Relaxed point defects in CdSe (Fm-3m)

Each is one defect in a periodic cell, named by the atoms that it adds and removes. Nearby atoms may have rearranged, and its site needn't be the most stable one. Unless it was free, the lattice is the bulk crystal's, which may come from another functional.

One Se vacancy (Cd27Se26, charge +2), relaxed in r2SCAN:
53
Lattice="-8.5282 0 8.5282 0 8.5282 8.5282 -8.5282 8.5282 0" pbc="T T T"
Se -8.718 8.667 2.629
Cd -5.683 2.849 2.837
Se -2.862 2.997 2.839
Cd -8.518 5.699 2.835
Cd -2.884 5.661 2.846
Cd -0.186 2.807 2.923
Cd -5.653 8.337 2.871
Se -5.72 5.6 2.956
Se -8.77 5.683 5.469
Se -5.929 8.55 5.466
Se -5.686 2.697 5.662
Cd -2.836 2.839 5.675
Cd -8.453 2.91 5.676
Cd -5.604 5.756 5.681
Cd -8.576 8.467 5.714
Se -11.233 8.708 5.696
Se -8.361 11.516 5.695
Se -2.81 5.499 5.836
Cd -5.751 11.332 5.873
Se -8.775 2.845 8.304
Cd -5.564 2.88 8.336
Se -5.896 5.526 8.34
Se -3.058 8.51 8.287
Cd -8.481 0.043 8.484
Cd -2.783 5.736 8.486
Cd -11.375 8.531 8.525
Cd -5.696 8.533 8.518
Cd -8.577 5.644 8.552
Cd -14.185 5.728 8.553
Se -11.293 5.868 8.56
Se -8.352 8.601 8.579
Cd -2.864 11.295 8.594
Cd -8.493 11.368 8.55
Se -5.544 11.498 8.577
Se -11.327 11.218 8.681
Se -8.455 14.126 8.699
Se -14.216 8.761 8.833
Se -11.598 14.181 11.137
Se -5.572 8.618 11.33
Cd -11.176 11.403 11.305
Se -8.23 5.488 11.365
Cd -5.656 5.878 11.363
Cd -8.493 8.478 11.387
Cd -11.374 16.988 11.42
Se -11.247 8.295 11.536
Se -8.473 11.232 11.512
Se -11.737 11.371 13.854
Cd -11.282 8.632 14.182
Cd -5.669 8.555 14.153
Cd -17.037 14.214 14.209
Se -8.487 8.364 14.309
Cd -11.408 14.114 14.279
Se -14.058 14.449 14.33
